Relaxed crystal structures

MnSe2O5 (Pbcn), relaxed in r2SCAN+U:
{"group": "Pbcn", "cell": {"a": 6.856, "b": 10.65, "c": 6.309}, "sites": [["Mn", "4c", 0, 0.0584, 0.25], ["Se", "8d", 0.1295, 0.3445, 0.0377], ["O", "4c", 0, 0.429, 0.25], ["O", "8d", 0.1643, 0.0679, 0.5459], ["O", "8d", 0.1953, 0.2129, 0.1607]]}

MnPtO4 (I41md), relaxed in PBEsol:
{"group": "I4_1md", "cell": {"a": 6.291, "c": 6.014}, "sites": [["Mn", "4a", 0, 0, 0], ["Pt", "4a", 0, 0, 0.5054], ["O", "8b", 0, 0.3038, 0.0157], ["O", "8b", 0, 0.3109, 0.4929]]}

MnTiO3 (R3c), relaxed in PBEsol:
{"group": "R3c", "cell": {"a": 5.097, "c": 13.82}, "sites": [["Mn", "6a", 0, 0, 0.277], ["Ti", "6a", 0, 0, -0.009], ["O", "18b", 0.044, 0.3451, 0.0545]]}

MnGeO4 (I41md), relaxed in PBEsol:
{"group": "I4_1md", "cell": {"a": 6.208, "c": 5.767}, "sites": [["Mn", "4a", 0, 0, 0], ["Ge", "4a", 0, 0, 0.4997], ["O", "8b", 0, 0.3056, 0.0026], ["O", "8b", 0, 0.3059, 0.5002]]}

NiMnTeO6 (P42nm), relaxed in HSE06:
{"group": "P4_2nm", "cell": {"a": 4.535, "c": 8.897}, "sites": [["Te", "2a", 0, 0, 0], ["Ni", "2a", 0, 0, 0.3328], ["Mn", "2a", 0, 0, 0.6632], ["O", "4c", 0.3004, 0.3004, 0.0068], ["O", "4c", 0.3146, 0.3146, 0.3297], ["O", "4c", 0.2979, 0.2979, 0.6583]]}
